Relaxed structures from a DFT study of interstitial Fe at the Lomer edge dislocation in Si (Fd-3m)

They can include metastable forms and reference structures, such as a clean host or a free molecule. Learned potentials proposed many of the starting structures, and made any amorphous part.

The defect in the dipole's cell (FeSi560, charge -2, net moment 2 μB), relaxed in r2SCAN:
561
Lattice="19.118 -19.3038 -1.9265 19.1181 19.3038 1.9234 0 0 15.3992" pbc="T T T"
Si 19.208 -17.246 -0.001
Si 21.224 -15.864 -0.003
Si 17.397 -15.84 -0.001
Si 15.894 -11.685 -0.003
Si 19.634 -11.739 -0.003
Si 23.476 -11.732 -0.002
Si 12.127 -11.561 -0.001
Si 25.454 -10.366 -0.001
Si 14.051 -10.297 -0.002
Si 17.784 -10.323 -0.002
Si 21.558 -10.346 -0.003
Si 8.28 -6.474 -0.001
Si 12.122 -6.473 -0.002
Si 15.833 -6.308 -0.002
Si 19.535 -6.199 -0.002
Si 23.393 -6.17 -0.003
Si 27.345 -6.025 -0.02
Si 31.277 -6.028 -0.01
Si 10.2 -5.239 -0.002
Si 6.497 -5.024 -0.001
Si 13.904 -5.021 -0.002
Si 17.586 -4.813 -0.003
Si 21.393 -4.804 -0.003
Si 25.277 -4.734 -0.007
Si 33.348 -4.739 -0.002
Si 29.314 -4.557 -0.029
Si 9.013 -1.243 -0.002
Si 11.396 -1.239 -0.001
Si 5.422 -0.763 -0.001
Si 14.985 -0.761 -0.002
Si 1.553 -0.707 0
Si 18.841 -0.711 -0.001
Si 22.696 -0.675 0
Si 35.919 -0.663 -0.001
Si 26.642 -0.537 -0.01
Si 31.987 -0.54 0
Si 18.856 -18.592 1.922
Si 17.586 -14.483 1.922
Si 21.403 -14.493 1.923
Si 19.538 -13.106 1.922
Si 23.405 -13.133 1.923
Si 15.825 -12.999 1.923
Si 10.197 -9.016 1.923
Si 14.054 -9.011 1.923
Si 17.786 -8.986 1.923
Si 21.557 -8.955 1.922
Si 25.455 -8.923 1.919
Si 29.312 -8.913 1.918
Si 8.265 -7.75 1.924
Si 12.129 -7.749 1.923
Si 15.898 -7.623 1.923
Si 19.633 -7.566 1.922
Si 23.474 -7.568 1.922
Si 27.382 -7.467 1.915
Si 10.203 -3.991 1.923
Si 6.592 -3.721 1.923
Si 13.816 -3.718 1.923
Si 17.397 -3.457 1.922
Si 21.213 -3.434 1.921
Si 25.155 -3.338 1.918
Si 33.468 -3.339 1.922
Si 29.308 -3.103 1.911
Si 8.514 -2.477 1.923
Si 11.892 -2.476 1.924
Si 4.995 -2.098 1.924
Si 15.416 -2.096 1.922
Si 19.208 -2.053 1.922
Si 23.057 -2.025 1.921
Si 35.576 -2.019 1.922
Si 27.053 -1.895 1.912
Si 31.571 -1.893 1.919
Si 7.951 1.899 1.923
Si 12.451 1.9 1.924
Si 3.949 2.025 1.924
Si 16.437 2.03 1.924
Si 20.285 2.059 1.924
Si 24.078 2.099 1.923
Si 34.53 2.103 1.924
Si 27.616 2.467 1.919
Si 30.997 2.468 1.919
Si 10.204 3.116 1.924
Si 6.055 3.346 1.923
Si 14.343 3.35 1.925
Si 18.281 3.441 1.925
Si 22.097 3.461 1.924
Si 25.69 3.71 1.92
Si 32.92 3.715 1.921
Si 29.306 3.982 1.92
Si 8.263 7.489 1.923
Si 12.128 7.489 1.924
Si 16.031 7.572 1.926
Si 19.868 7.568 1.926
Si 23.61 7.618 1.923
Si 27.379 7.739 1.922
Si 10.198 8.936 1.923
Si 14.059 8.936 1.927
Si 17.949 8.961 1.926
Si 21.721 8.981 1.923
Si 25.455 9.004 1.923
Si 29.311 9.006 1.922
Si 23.687 12.992 1.923
Si 16.117 13.137 1.926
Si 19.983 13.108 1.924
Si 18.121 14.498 1.924
Si 21.936 14.487 1.923
Si 19.207 -17.247 3.846
Si 21.224 -15.865 3.846
Si 17.397 -15.84 3.845
Si 15.894 -11.686 3.848
Si 19.634 -11.739 3.847
Si 23.48 -11.728 3.846
Si 12.127 -11.562 3.847
Si 25.459 -10.357 3.846
Si 14.05 -10.297 3.847
Si 17.784 -10.323 3.848
Si 21.558 -10.346 3.846
Si 8.28 -6.474 3.848
Si 12.123 -6.472 3.848
Si 15.835 -6.307 3.847
Si 19.539 -6.197 3.846
Si 23.4 -6.166 3.846
Si 27.351 -6.029 3.846
Si 31.273 -6.031 3.846
Si 10.201 -5.239 3.848
Si 6.496 -5.024 3.848
Si 13.906 -5.021 3.848
Si 17.589 -4.813 3.847
Si 21.4 -4.802 3.846
Si 25.29 -4.733 3.846
Si 33.338 -4.737 3.847
Si 29.313 -4.564 3.847
Si 9.014 -1.243 3.848
Si 11.396 -1.239 3.848
Si 5.42 -0.764 3.849
Si 14.988 -0.762 3.847
Si 1.549 -0.708 3.849
Si 18.846 -0.712 3.847
Si 22.708 -0.679 3.847
Si 35.91 -0.665 3.846
Si 26.647 -0.552 3.846
Si 31.963 -0.545 3.847
Si 7.556 0.547 3.848
Si 12.853 0.552 3.848
Si 3.613 0.67 3.848
Si 16.789 0.682 3.848
Si 20.65 0.717 3.847
Si 24.509 0.766 3.847
Si 34.101 0.767 3.846
Si 28.112 1.233 3.846
Si 30.497 1.237 3.847
Si 10.199 4.58 3.849
Si 6.18 4.745 3.848
Si 14.213 4.748 3.849
Si 18.099 4.809 3.849
Si 21.911 4.816 3.848
Si 25.602 5.012 3.847
Si 33.014 5.017 3.847
Si 29.309 5.228 3.847
Si 8.241 6.044 3.849
Si 12.158 6.046 3.849
Si 19.963 6.199 3.848
Si 23.673 6.302 3.847
Si 27.386 6.462 3.847
Si 31.23 6.465 3.846
Si 21.725 10.318 3.848
Si 25.459 10.29 3.847
Si 14.054 10.377 3.848
Si 17.952 10.352 3.849
Si 16.037 11.738 3.85
Si 19.881 11.74 3.848
Si 23.616 11.678 3.847
Si 12.134 11.831 3.845
Si 22.125 15.844 3.848
Si 18.299 15.87 3.848
Si 20.317 17.252 3.847
Si 16.105 6.173 3.85
Si 18.861 -18.591 5.771
Si 17.584 -14.485 5.771
Si 21.403 -14.494 5.77
Si 19.536 -13.107 5.771
Si 23.404 -13.134 5.769
Si 15.823 -13 5.774
Si 10.197 -9.016 5.773
Si 14.054 -9.011 5.772
Si 17.787 -8.986 5.772
Si 21.558 -8.955 5.77
Si 25.455 -8.923 5.773
Si 29.312 -8.913 5.774
Si 8.265 -7.75 5.773
Si 12.129 -7.749 5.772
Si 15.898 -7.623 5.772
Si 19.633 -7.565 5.77
Si 23.475 -7.568 5.77
Si 27.382 -7.467 5.777
Si 10.203 -3.991 5.773
Si 6.592 -3.722 5.773
Si 13.816 -3.718 5.772
Si 17.397 -3.457 5.771
Si 21.213 -3.434 5.771
Si 25.155 -3.338 5.774
Si 33.468 -3.339 5.772
Si 29.309 -3.103 5.783
Si 8.514 -2.477 5.772
Si 11.892 -2.476 5.773
Si 4.995 -2.098 5.773
Si 15.415 -2.096 5.772
Si 19.208 -2.053 5.772
Si 23.057 -2.025 5.773
Si 35.576 -2.019 5.771
Si 27.053 -1.895 5.779
Si 31.571 -1.893 5.774
Si 7.951 1.898 5.772
Si 12.451 1.9 5.772
Si 3.949 2.024 5.773
Si 16.437 2.03 5.772
Si 20.285 2.058 5.771
Si 24.077 2.099 5.771
Si 34.53 2.103 5.767
Si 27.616 2.467 5.774
Si 30.997 2.468 5.775
Si 10.204 3.116 5.772
Si 6.055 3.345 5.772
Si 14.343 3.35 5.773
Si 18.281 3.44 5.772
Si 22.097 3.461 5.772
Si 25.689 3.71 5.773
Si 32.919 3.714 5.772
Si 29.306 3.982 5.773
Si 8.263 7.492 5.772
Si 12.127 7.492 5.773
Si 16.029 7.575 5.773
Si 19.868 7.568 5.77
Si 23.61 7.617 5.771
Si 27.379 7.739 5.771
Si 10.197 8.941 5.773
Si 14.055 8.941 5.773
Si 17.948 8.96 5.772
Si 21.721 8.981 5.771
Si 25.455 9.004 5.771
Si 29.311 9.005 5.771
Si 23.686 12.993 5.772
Si 16.111 13.14 5.773
Si 19.98 13.109 5.773
Si 18.116 14.499 5.773
Si 21.933 14.487 5.772
Si 19.208 -17.246 7.696
Si 21.224 -15.864 7.695
Si 17.396 -15.841 7.696
Si 15.895 -11.685 7.697
Si 19.633 -11.74 7.696
Si 23.476 -11.733 7.694
Si 12.127 -11.56 7.697
Si 25.454 -10.366 7.693
Si 14.051 -10.296 7.697
Si 17.785 -10.322 7.697
Si 21.558 -10.346 7.694
Si 8.28 -6.474 7.698
Si 12.122 -6.473 7.697
Si 15.833 -6.308 7.697
Si 19.535 -6.198 7.695
Si 23.393 -6.17 7.695
Si 27.346 -6.025 7.712
Si 31.278 -6.029 7.701
Si 10.2 -5.239 7.697
Si 6.497 -5.024 7.697
Si 13.904 -5.021 7.697
Si 17.586 -4.813 7.696
Si 21.394 -4.803 7.696
Si 25.278 -4.733 7.7
Si 33.349 -4.739 7.695
Si 29.316 -4.56 7.722
Si 9.013 -1.243 7.697
Si 11.396 -1.239 7.698
Si 5.422 -0.764 7.698
Si 14.985 -0.761 7.696
Si 1.553 -0.707 7.697
Si 18.841 -0.711 7.696
Si 22.696 -0.675 7.694
Si 35.919 -0.663 7.693
Si 26.641 -0.535 7.7
Si 31.988 -0.54 7.693
Si 7.557 0.547 7.697
Si 12.851 0.553 7.697
Si 3.615 0.67 7.697
Si 16.785 0.683 7.697
Si 20.643 0.721 7.696
Si 24.498 0.77 7.697
Si 34.112 0.772 7.691
Si 28.117 1.236 7.703
Si 30.503 1.23 7.702
Si 10.198 4.58 7.697
Si 6.18 4.745 7.697
Si 14.212 4.748 7.697
Si 18.097 4.81 7.696
Si 21.904 4.824 7.691
Si 25.6 5.015 7.697
Si 33.012 5.014 7.699
Si 29.309 5.232 7.696
Si 8.241 6.043 7.696
Si 12.157 6.046 7.696
Si 16.104 6.174 7.696
Si 19.958 6.204 7.694
Si 23.671 6.303 7.696
Si 27.385 6.463 7.697
Si 31.231 6.467 7.696
Si 17.953 10.35 7.697
Si 21.725 10.318 7.696
Si 25.459 10.29 7.696
Si 14.055 10.376 7.698
Si 16.038 11.736 7.696
Si 19.881 11.74 7.696
Si 23.616 11.678 7.696
Si 12.135 11.83 7.7
Si 22.126 15.844 7.697
Si 18.299 15.87 7.697
Si 20.317 17.252 7.697
Si 18.863 -18.59 9.622
Si 17.584 -14.485 9.622
Si 21.402 -14.494 9.621
Si 19.536 -13.107 9.621
Si 23.404 -13.134 9.62
Si 15.825 -12.998 9.622
Si 10.197 -9.015 9.623
Si 14.054 -9.011 9.622
Si 17.786 -8.986 9.622
Si 21.555 -8.957 9.62
Si 25.447 -8.936 9.617
Si 29.315 -8.92 9.621
Si 8.265 -7.75 9.623
Si 12.129 -7.749 9.622
Si 15.897 -7.623 9.622
Si 19.632 -7.565 9.621
Si 23.472 -7.572 9.619
Si 27.373 -7.491 9.619
Si 10.202 -3.992 9.623
Si 6.594 -3.723 9.622
Si 13.811 -3.719 9.622
Si 17.383 -3.458 9.621
Si 21.179 -3.437 9.62
Si 25.075 -3.34 9.624
Si 33.528 -3.344 9.617
Si 8.514 -2.477 9.622
Si 11.889 -2.476 9.623
Si 5 -2.098 9.623
Si 15.406 -2.095 9.621
Si 19.187 -2.052 9.622
Si 23.008 -2.024 9.619
Si 35.609 -2.018 9.619
Si 31.656 -1.9 9.615
Si 7.95 1.899 9.622
Si 12.449 1.9 9.622
Si 3.949 2.025 9.622
Si 16.432 2.031 9.621
Si 20.277 2.062 9.62
Si 24.052 2.12 9.607
Si 34.529 2.102 9.619
Si 27.614 2.477 9.623
Si 30.99 2.464 9.629
Si 10.203 3.116 9.622
Si 6.055 3.346 9.621
Si 14.341 3.351 9.622
Si 18.276 3.442 9.622
Si 22.08 3.477 9.616
Si 25.683 3.712 9.623
Si 32.915 3.71 9.625
Si 29.307 3.987 9.623
Si 8.262 7.489 9.622
Si 12.129 7.488 9.622
Si 16.031 7.571 9.621
Si 19.868 7.567 9.621
Si 23.608 7.619 9.621
Si 27.378 7.741 9.621
Si 10.198 8.935 9.622
Si 14.059 8.935 9.619
Si 17.949 8.96 9.621
Si 21.72 8.982 9.621
Si 25.454 9.005 9.621
Si 29.311 9.007 9.621
Si 23.687 12.992 9.621
Si 16.118 13.136 9.62
Si 19.983 13.107 9.621
Si 18.121 14.498 9.622
Si 21.936 14.487 9.622
Si 29.477 -3.138 9.666
Si 26.898 -1.843 9.66
Si 19.208 -17.246 11.547
Si 21.224 -15.864 11.546
Si 17.396 -15.84 11.547
Si 15.895 -11.684 11.547
Si 19.633 -11.739 11.546
Si 23.476 -11.733 11.545
Si 12.127 -11.56 11.548
Si 25.454 -10.366 11.546
Si 14.051 -10.296 11.547
Si 17.785 -10.322 11.547
Si 21.557 -10.346 11.545
Si 8.28 -6.475 11.548
Si 12.121 -6.473 11.547
Si 15.832 -6.309 11.547
Si 19.533 -6.199 11.546
Si 23.391 -6.175 11.545
Si 27.339 -6.061 11.545
Si 31.325 -6.057 11.546
Si 10.2 -5.239 11.548
Si 6.499 -5.024 11.548
Si 13.903 -5.021 11.548
Si 17.583 -4.812 11.546
Si 21.39 -4.802 11.546
Si 25.273 -4.736 11.545
Si 29.352 -4.674 11.548
Si 33.371 -4.733 11.546
Fe 28.215 -2.486 11.54
Si 9.012 -1.244 11.547
Si 11.394 -1.24 11.548
Si 5.423 -0.763 11.548
Si 14.979 -0.761 11.547
Si 1.555 -0.707 11.548
Si 18.826 -0.71 11.547
Si 22.659 -0.681 11.547
Si 35.924 -0.663 11.546
Si 26.508 -0.454 11.546
Si 31.995 -0.547 11.546
Si 7.557 0.548 11.547
Si 12.848 0.553 11.547
Si 3.616 0.671 11.548
Si 16.776 0.685 11.547
Si 20.624 0.724 11.547
Si 24.409 0.815 11.549
Si 34.114 0.77 11.545
Si 28.092 1.234 11.546
Si 30.488 1.212 11.546
Si 10.198 4.579 11.547
Si 6.179 4.744 11.547
Si 14.212 4.747 11.547
Si 18.097 4.81 11.547
Si 21.905 4.823 11.547
Si 25.597 5.017 11.546
Si 33.014 5.017 11.546
Si 29.309 5.236 11.546
Si 8.24 6.042 11.547
Si 12.158 6.045 11.547
Si 16.103 6.175 11.547
Si 19.958 6.204 11.547
Si 23.669 6.306 11.546
Si 27.384 6.465 11.546
Si 31.231 6.468 11.546
Si 17.955 10.349 11.547
Si 21.726 10.317 11.546
Si 25.459 10.29 11.546
Si 14.062 10.366 11.544
Si 16.04 11.735 11.546
Si 19.882 11.74 11.547
Si 23.616 11.678 11.546
Si 12.145 11.816 11.543
Si 22.134 15.843 11.547
Si 18.322 15.867 11.547
Si 20.33 17.252 11.546
Si 29.472 -3.136 13.426
Si 26.901 -1.849 13.431
Si 18.861 -18.59 13.473
Si 17.584 -14.485 13.472
Si 21.402 -14.494 13.472
Si 19.536 -13.107 13.471
Si 23.404 -13.134 13.471
Si 15.823 -13 13.471
Si 10.197 -9.016 13.473
Si 14.054 -9.011 13.473
Si 17.786 -8.986 13.472
Si 21.555 -8.957 13.471
Si 25.447 -8.936 13.474
Si 29.315 -8.919 13.47
Si 8.265 -7.75 13.473
Si 12.129 -7.749 13.473
Si 15.897 -7.623 13.473
Si 19.632 -7.565 13.472
Si 23.472 -7.572 13.472
Si 27.372 -7.49 13.472
Si 10.202 -3.992 13.473
Si 6.594 -3.722 13.473
Si 13.811 -3.719 13.473
Si 17.384 -3.458 13.472
Si 21.179 -3.438 13.472
Si 25.075 -3.341 13.468
Si 33.526 -3.344 13.475
Si 8.514 -2.477 13.473
Si 11.889 -2.476 13.473
Si 5 -2.097 13.473
Si 15.407 -2.095 13.472
Si 19.188 -2.052 13.472
Si 23.008 -2.023 13.475
Si 35.607 -2.018 13.472
Si 31.654 -1.899 13.477
Si 7.95 1.899 13.473
Si 12.449 1.9 13.473
Si 3.949 2.025 13.473
Si 16.432 2.031 13.473
Si 20.277 2.062 13.474
Si 24.05 2.121 13.488
Si 34.529 2.102 13.472
Si 27.614 2.477 13.469
Si 30.99 2.463 13.464
Si 10.203 3.116 13.473
Si 6.054 3.346 13.472
Si 14.34 3.351 13.474
Si 18.275 3.442 13.474
Si 22.079 3.478 13.48
Si 25.682 3.712 13.47
Si 32.915 3.71 13.468
Si 29.307 3.987 13.47
Si 8.262 7.488 13.472
Si 12.129 7.487 13.473
Si 16.031 7.572 13.473
Si 19.868 7.567 13.473
Si 23.608 7.619 13.472
Si 27.378 7.741 13.471
Si 10.199 8.933 13.473
Si 14.057 8.936 13.473
Si 17.949 8.96 13.473
Si 21.72 8.982 13.472
Si 25.454 9.005 13.472
Si 29.311 9.007 13.471
Si 23.69 12.991 13.472
Si 16.129 13.133 13.473
Si 19.988 13.106 13.472
Si 18.129 14.498 13.472
Si 21.939 14.487 13.472
Si 7.557 0.547 15.398
Si 12.851 0.553 15.398
Si 3.615 0.67 15.398
Si 16.785 0.684 15.398
Si 20.643 0.721 15.398
Si 24.498 0.769 15.396
Si 34.112 0.772 15.4
Si 28.117 1.236 15.388
Si 30.503 1.231 15.392
Si 10.198 4.58 15.398
Si 6.179 4.744 15.397
Si 14.212 4.748 15.399
Si 18.097 4.81 15.399
Si 21.903 4.825 15.405
Si 25.6 5.015 15.396
Si 33.012 5.015 15.393
Si 29.31 5.232 15.396
Si 8.24 6.042 15.398
Si 12.158 6.045 15.399
Si 16.104 6.174 15.399
Si 19.957 6.205 15.401
Si 23.67 6.304 15.397
Si 27.385 6.463 15.396
Si 31.231 6.467 15.396
Si 17.955 10.349 15.399
Si 21.726 10.318 15.398
Si 25.459 10.29 15.397
Si 14.062 10.366 15.402
Si 16.04 11.735 15.4
Si 19.882 11.74 15.398
Si 23.616 11.678 15.397
Si 12.145 11.817 15.402
Si 22.134 15.843 15.397
Si 18.321 15.867 15.398
Si 20.329 17.252 15.397
